Relaxed structures: R-3m BaNiF6(11-20) on R-3m CuRhO2(01-12)

2 cells of BaNiF6(11-20) on 3 of CuRhO2(01-12), with [0001] along [20-2-1]; the film is strained by −1.0% and −4.1% in the plane and +2.1% along its normal. The learned potential PET-MAD placed the film on the substrate, for up to three pairs of terminations. DFT then relaxed up to 6 Å on each side of the interface, with the rest of the substrate held and the rest of the film rigid, and the same atoms of each slab alone.

The interface (10 Ba, 27 Cu, 60 F, 10 Ni, 54 O and 27 Rh atoms), relaxed in r2SCAN+rVV10:
188
Lattice="3.0719 5.9614 0 -6.1438 5.9614 0 0 0 53.76" pbc="T T F"
O -0.004 1.341 6.823
O -3.076 7.302 6.823
O -0.004 7.302 6.823
Rh -1.54 2.519 7.296
Rh -4.612 8.481 7.296
Rh -1.54 8.481 7.296
Cu -3.076 5.627 7.483
Cu -0.004 5.627 7.483
Cu -3.076 11.588 7.483
O -3.076 3.828 7.816
O -0.004 3.828 7.816
O -3.076 9.789 7.816
O -1.535 2.162 9.258
O -4.607 8.123 9.258
O -1.535 8.123 9.258
Cu -4.605 6.34 9.72
Cu -1.533 6.34 9.72
Cu 1.539 6.34 9.72
Rh -3.073 3.388 9.812
Rh -0.001 3.388 9.812
Rh -3.073 9.349 9.812
O -4.609 4.618 10.357
O -1.537 4.618 10.357
O 1.535 4.618 10.357
O 0 2.958 11.82
O -3.072 8.919 11.82
O 0 8.919 11.82
Cu 0 1.212 12.364
Rh -1.536 4.193 12.364
Rh 1.536 4.193 12.364
Cu -3.072 7.174 12.364
Cu 0 7.174 12.364
Rh -1.536 10.155 12.364
O -3.072 5.428 12.908
O 0 5.428 12.908
O -3.072 11.39 12.908
O -1.536 3.749 14.36
O 1.536 3.749 14.36
O -1.536 9.711 14.36
Cu -1.536 2.004 14.904
Rh -3.072 4.985 14.904
Rh 0 4.985 14.904
Cu -4.608 7.965 14.904
Cu -1.536 7.965 14.904
Rh -3.072 10.946 14.904
O -4.608 6.22 15.447
O -1.536 6.22 15.447
O 1.536 6.22 15.447
O -3.072 4.541 16.9
O 0 4.541 16.9
O -3.072 10.502 16.9
Cu 0 2.796 17.444
Rh -4.608 5.776 17.444
Rh -1.536 5.776 17.444
Rh 1.536 5.776 17.444
Cu -3.072 8.757 17.444
Cu 0 8.757 17.444
O 0 1.05 17.987
O -3.072 7.011 17.987
O 0 7.011 17.987
O -4.608 5.332 19.439
O -1.536 5.332 19.439
O 1.536 5.332 19.439
Rh 0 0.606 19.983
Cu -1.536 3.587 19.983
Cu 1.536 3.587 19.983
Rh -3.072 6.568 19.983
Rh 0 6.568 19.983
Cu -1.536 9.548 19.983
O -1.536 1.841 20.527
O -4.608 7.803 20.527
O -1.536 7.803 20.527
O 0 0.163 21.979
O -3.072 6.124 21.979
O 0 6.124 21.979
Cu -3.072 4.378 22.523
Cu 0 4.378 22.523
Rh -4.608 7.359 22.523
Rh -1.536 7.359 22.523
Rh 1.536 7.359 22.523
Cu -3.072 10.34 22.523
O 0 2.633 23.067
O -3.072 8.594 23.067
O 0 8.594 23.067
O -4.603 6.901 24.523
O -1.532 6.92 24.521
O 1.525 6.91 24.518
Rh -0.004 2.169 25.066
Cu -1.505 5.189 25.144
Rh -3.07 8.143 25.079
Rh -0.001 8.152 25.071
Cu -4.61 5.179 25.171
Cu 1.513 5.19 25.194
O -1.509 3.416 25.637
O 1.52 3.4 25.661
O -1.545 9.365 25.67
O -0.036 1.637 26.994
O -3.025 7.649 27.028
O -0.029 7.63 27.01
Cu 0 5.783 27.378
Cu 2.981 5.817 27.442
Cu -2.975 5.864 27.42
Rh -1.577 2.887 27.584
Rh -4.61 8.822 27.596
Rh -1.522 8.95 27.641
O 0.003 4.06 28.009
O -3.036 4.172 28.026
O -3.128 10.073 28.054
F -1.358 6.378 29.025
F -0.022 0.512 29.351
F -2.039 2.015 29.4
F -4.113 7.924 29.393
F -1.415 8.784 29.744
Ni -0.501 7.264 30.401
F 0.15 2.872 30.657
F -4.356 5.649 30.734
F 0.335 5.684 30.74
Ni -5.208 7.235 30.731
Ba -2.033 4.349 30.899
Ba -3.608 10.199 30.95
F -1.875 6.846 31.512
F 0.249 8.056 31.824
F -0.232 0.688 31.954
F -4.15 7.894 32.063
F -0.823 3.652 33.192
F -3.221 4.912 33.219
F 1.373 4.879 33.233
F -2.322 9.618 33.166
F -5.157 5.884 34.41
F -0.559 5.888 34.373
Ba -1.297 1.32 34.468
F 1.034 2.71 34.521
Ni -4.351 4.302 34.461
Ni 0.244 4.296 34.466
Ba -2.832 7.294 34.46
F -0.483 8.677 34.491
F -0.872 3.728 35.71
F -3.275 4.918 35.711
F 1.333 4.918 35.711
F -2.408 9.689 35.71
F -0.103 0.745 36.901
F -1.639 6.707 36.901
F -4.043 7.899 36.9
F 0.565 7.899 36.9
F 0.215 2.932 38.155
Ba -2.073 4.322 38.157
F -4.36 5.711 38.158
F 0.248 5.711 38.158
Ni -5.144 7.302 38.156
Ni -0.537 7.302 38.156
F -1.321 8.893 38.155
Ba -3.609 10.284 38.157
F -0.104 0.747 39.411
F -1.64 6.708 39.411
F -4.043 7.899 39.412
F 0.565 7.899 39.412
F -0.871 3.726 40.602
F -3.275 4.918 40.601
F 1.333 4.918 40.601
F -2.407 9.687 40.602
Ba -1.307 1.345 41.889
F 1.02 2.743 41.874
Ni -4.38 4.327 41.853
Ni 0.228 4.327 41.853
F -5.17 5.912 41.85
F -0.562 5.912 41.85
Ba -2.843 7.307 41.889
F -0.516 8.704 41.874
F -0.874 3.735 43.108
F -3.293 4.934 43.118
F 1.315 4.934 43.118
F -2.41 9.696 43.108
F -0.064 0.735 44.353
F -1.6 6.697 44.353
F -4.032 7.903 44.381
F 0.576 7.903 44.381
Ba -2.071 4.331 45.503
Ba -3.607 10.293 45.503
F 0.191 2.934 45.652
F -4.33 5.726 45.7
F 0.277 5.726 45.7
Ni -5.142 7.31 45.66
Ni -0.534 7.31 45.66
F -1.345 8.895 45.652
F -0.106 0.716 46.87
F -1.642 6.677 46.87
F -4.076 7.964 46.897
F 0.532 7.964 46.897

The strained slab of R-3m BaNiF6(11-20) alone (10 Ba, 60 F and 10 Ni atoms), relaxed in r2SCAN+rVV10:
80
Lattice="3.0719 5.9614 0 -6.1438 5.9614 0 0 0 30.72" pbc="T T F"
F 0.026 0.588 6.662
F -1.511 6.549 6.663
F -3.96 7.845 6.801
F 0.647 7.844 6.801
F 0.187 2.879 7.79
F -1.349 8.84 7.791
Ni -5.152 7.259 7.946
Ni -0.544 7.258 7.947
Ba -2.071 4.273 8.073
F -4.34 5.683 8.082
F 0.267 5.682 8.081
Ba -3.606 10.235 8.073
F -0.206 0.741 9.15
F -1.743 6.702 9.15
F -4.184 7.933 9.291
F 0.424 7.932 9.291
F -0.796 3.656 10.425
F -2.331 9.618 10.425
F -3.212 4.849 10.473
F 1.396 4.849 10.473
F -5.14 5.861 11.638
F -0.532 5.861 11.638
Ba -1.283 1.308 11.665
Ni -4.347 4.281 11.704
Ni 0.261 4.281 11.704
Ba -2.819 7.269 11.665
F 1.045 2.701 11.766
F -0.491 8.662 11.765
F -0.862 3.714 12.947
F -3.266 4.905 12.948
F 1.342 4.905 12.948
F -2.398 9.676 12.947
F -0.093 0.732 14.138
F -1.629 6.693 14.138
F -4.033 7.885 14.137
F 0.574 7.885 14.137
F 0.224 2.918 15.392
Ba -2.063 4.309 15.394
F -4.35 5.698 15.395
F 0.258 5.698 15.395
Ni -5.135 7.289 15.393
Ni -0.527 7.289 15.393
F -1.312 8.88 15.392
Ba -3.599 10.27 15.394
F -0.094 0.734 16.648
F -1.63 6.695 16.648
F -4.034 7.885 16.649
F 0.574 7.885 16.649
F -0.861 3.712 17.839
F -3.265 4.904 17.838
F 1.342 4.904 17.838
F -2.397 9.674 17.839
Ba -1.297 1.332 19.126
F 1.03 2.729 19.111
Ni -4.37 4.314 19.09
Ni 0.238 4.314 19.09
F -5.16 5.899 19.087
F -0.552 5.899 19.087
Ba -2.833 7.293 19.126
F -0.506 8.69 19.111
F -0.864 3.721 20.345
F -2.4 9.682 20.345
F -3.284 4.92 20.355
F 1.324 4.92 20.355
F -0.054 0.722 21.59
F -1.59 6.683 21.59
F -4.022 7.89 21.618
F 0.586 7.89 21.618
Ba -2.061 4.318 22.74
Ba -3.597 10.279 22.74
F 0.201 2.92 22.889
F -4.321 5.713 22.937
F 0.287 5.713 22.937
Ni -5.132 7.297 22.896
Ni -0.524 7.297 22.896
F -1.335 8.882 22.889
F -0.097 0.702 24.107
F -1.633 6.664 24.107
F -4.066 7.95 24.134
F 0.542 7.95 24.134
